Relaxed structures from a DFT study of an N dangling bond (backed by two Si) near the interface of Si3N4 on Si(001)

They can include metastable forms and reference structures, such as a clean host or a free molecule. Learned potentials proposed many of the starting structures, and made any amorphous part.

A reaction's end (H17N72Si163, net moment 1 μB), relaxed in r2SCAN:
252
Lattice="11.5491 0 0 0 11.5491 0 0.5542 0.4135 28.1478" pbc="T T T"
N 6.872 3.535 0.035
N 11.418 5.016 0.108
N 6.59 10.661 0.135
H 0.106 5.99 0.259
N 4.043 3.932 0.473
N 4.166 0.253 0.575
Si 9.731 0.442 0.791
Si 9.929 4.552 0.971
Si 9.703 8.474 0.952
Si 2.489 3.441 1.139
Si 5.647 3.803 1.213
Si 2.573 11.502 1.213
Si 2.81 7.717 1.294
Si 5.647 11.427 1.392
Si 5.202 7.846 1.512
Si 9.969 2.358 2.23
Si 2.131 5.665 2.342
Si 9.767 6.392 2.381
Si 5.882 5.825 2.493
Si 9.634 10.185 2.502
Si 5.997 1.921 2.578
Si 2.164 9.62 2.565
Si 2.276 1.788 2.706
Si 5.711 9.677 2.911
Si 8.036 2.162 3.731
Si 0.188 6.047 3.693
Si 0.213 2.142 3.788
Si 7.868 6.051 3.765
Si 0.105 9.88 3.763
Si 3.97 5.771 3.882
Si 7.809 9.854 3.95
Si 4.151 1.932 4.054
Si 3.837 9.738 4.207
Si 0.182 4.108 5.114
Si 7.927 4.082 5.119
Si 0.167 7.921 5.142
Si 0.164 0.22 5.198
Si 7.892 0.271 5.231
Si 7.851 7.887 5.24
Si 4.047 3.929 5.302
Si 3.956 7.699 5.312
Si 4.005 0.118 5.492
Si 9.827 4.059 6.517
Si 9.808 0.179 6.603
Si 2.065 4.032 6.564
Si 6.02 4.031 6.562
Si 5.93 7.841 6.599
Si 2.023 7.851 6.607
Si 9.806 7.862 6.551
Si 2.013 0.203 6.688
Si 6.009 0.185 6.686
Si 9.809 2.15 7.919
Si 9.81 5.951 7.936
Si 5.974 2.146 7.982
Si 2.037 2.153 7.987
Si 2.055 5.935 7.957
Si 5.965 5.931 7.96
Si 2.068 9.769 7.975
Si 5.971 9.756 7.977
Si 9.806 9.77 7.954
Si 7.906 2.15 9.318
Si 4.006 2.156 9.296
Si 11.684 2.152 9.35
Si 11.71 5.937 9.335
Si 4.007 5.96 9.287
Si 7.885 5.95 9.313
Si 7.883 9.739 9.342
Si 4.018 9.774 9.307
Si 11.715 9.746 9.352
Si 4.015 0.185 10.595
Si 7.889 0.183 10.604
Si 11.715 0.177 10.626
Si 3.995 4.071 10.68
Si 7.876 4.066 10.715
Si 11.714 4.064 10.74
Si 4.013 7.847 10.7
Si 7.871 7.82 10.741
Si 11.727 7.82 10.747
Si 5.947 0.223 11.924
Si 2.102 0.205 11.958
Si 5.911 4.087 12.043
Si 9.797 11.672 11.967
Si 2.108 4.082 12.097
Si 9.795 4.074 12.091
Si 2.118 7.832 12.124
Si 5.915 7.829 12.101
Si 9.796 7.784 12.109
Si 5.879 2.127 13.312
Si 9.805 2.06 13.266
Si 2.072 9.856 13.332
Si 5.974 9.869 13.278
Si 2.144 2.104 13.352
Si 9.795 9.759 13.355
Si 2.139 5.933 13.604
Si 5.879 5.914 13.561
Si 9.801 5.919 13.595
Si 7.851 2.022 14.528
Si 11.727 2.024 14.595
Si 4.044 10.02 14.577
Si 7.86 9.738 14.679
Si 11.706 9.778 14.717
Si 4.023 2.195 14.793
Si 7.808 5.846 14.922
Si 11.762 5.925 14.991
Si 4.024 5.926 15.12
Si 7.852 11.72 15.922
Si 4.12 8.22 15.979
Si 11.639 11.726 16.023
Si 4.013 0.281 16.127
Si 7.87 3.742 16.077
Si 11.721 3.791 16.099
Si 7.772 7.866 16.15
Si 11.838 7.979 16.25
Si 3.998 3.806 16.578
H 9.608 9.789 17.126
Si 9.682 0.679 17.29
Si 9.8 3.155 17.285
Si 9.74 8.302 17.314
Si 2.36 8.679 17.405
Si 6.031 11.703 17.391
Si 1.992 11.787 17.406
Si 5.907 8.529 17.472
Si 6.178 3.218 17.647
Si 1.811 3.308 17.739
N 6.077 10.134 18.179
N 2.109 10.246 18.261
N 1.629 1.639 18.483
N 6.287 1.551 18.452
N 2.772 7.431 18.551
N 5.655 7.377 18.745
H 6.391 6.68 18.828
N 9.813 3.998 18.87
N 6.657 4.336 18.941
N 1.343 4.525 18.941
H 11.589 7.176 18.905
H 6.797 10.098 18.912
N 4.023 5.097 19.435
Si 4.181 6.831 19.418
N 11.133 9.89 19.439
Si 9.928 11.154 19.41
Si 1.358 7.329 19.55
Si 9.823 8.714 19.622
Si 8.233 4.067 19.672
Si 11.338 4.247 19.763
Si 1.246 10.148 19.802
Si 0.789 1.365 20.061
N 8.75 10.077 20.126
N 10.673 0.872 20.225
Si 6.423 1.684 20.221
Si 5.376 4.299 20.189
Si 2.478 4.888 20.272
H 10.054 1.651 20.425
N 7.833 2.62 20.61
N 1.636 8.729 20.552
N 5.111 2.703 20.695
N 0.514 2.925 20.66
N 1.753 6.329 20.824
N 1.596 11.533 20.813
H 4.029 10.297 20.857
N 9.302 7.759 20.985
H 6.135 8.675 21.031
N 8.403 5.048 21.083
N 4.161 7.168 21.19
N 10.96 5.067 21.269
N 5.999 0.558 21.497
Si 2.585 7.727 21.541
H 6.522 5.799 21.6
Si 8.353 9.215 21.609
N 5.79 5.102 21.661
Si 9.604 6.15 21.685
N 6.629 9.218 21.738
N 3.099 4.365 21.816
N 4 10.395 21.874
Si 11.258 3.486 22.05
Si 8.307 3.589 21.994
Si 4.894 1.791 22.159
Si 4.292 5.694 22.219
Si 2.665 11.462 22.243
Si 5.711 10.573 22.309
N 3.178 1.569 22.363
N 9.792 2.776 22.377
H 11.607 8.772 22.517
Si 2.515 3.097 22.846
H 11.038 11.56 22.807
N 11.315 7.964 23.055
N 2.413 8.079 23.123
N 0.827 3.037 23.222
N 8.977 9.535 23.233
N 9.293 6.415 23.418
N 8 3.808 23.704
N 8.233 0.939 23.846
N 5.454 2.04 23.81
Si 9.826 8.081 23.838
N 2.106 10.823 23.811
N 10.902 11.517 23.816
Si 9.109 2.408 23.9
N 4.224 5.927 23.915
Si 1.115 7.424 23.942
H 4.554 8.057 23.997
N 6.061 10.83 24.002
N 1.365 5.779 24.093
Si 9.235 11.079 24.18
Si 2.697 9.232 24.347
Si 6.598 0.88 24.449
N 3.086 3.515 24.387
H 0.6 5.265 24.519
Si 8.388 5.328 24.476
N 4.339 8.821 24.622
Si 2.834 5.193 24.748
Si 11.989 2.733 24.846
Si 0.813 11.527 24.776
N 7.044 6.302 24.889
Si 5.494 5.646 25.026
N 10.278 2.51 25.073
Si 4.48 2.781 25.078
N 1.418 8.417 25.34
Si 5.489 9.826 25.333
N 1.295 1.475 25.537
N 10.108 8.392 25.561
N 5.242 4.137 25.796
N 11.948 4.073 25.914
N 8.828 10.839 25.859
N 9.117 4.89 26.009
N 6.605 1.053 26.186
Si 10.304 3.724 26.246
N 11.9 10.703 26.152
N 3.938 1.702 26.307
N 7.012 8.834 26.295
Si 11.675 9.025 26.265
Si 6.773 7.084 26.448
Si 8.825 9.223 26.357
N 2.819 5.333 26.491
N 5.201 6.515 26.582
N 4.741 10.508 26.602
Si 2.328 1.7 26.929
Si 8.007 0.405 27.013
Si 5.031 0.535 26.962
Si 4.449 5.059 27.072
Si 1.428 4.565 27.161
H 10.229 3.265 27.635
Si 8.586 5.091 27.675
N 7.789 6.582 27.703
Si 12.017 11.06 27.825
N 9.056 1.325 27.908
N 2.073 3.172 27.936
H 2.967 8.298 28.021
N 11.608 9.237 28.037
N 2.022 11.9 28.016
H 7.742 2.977 28.099
H 8.377 7.322 28.08
N 8.835 9.009 28.073
Si 7.076 9.385 28.129
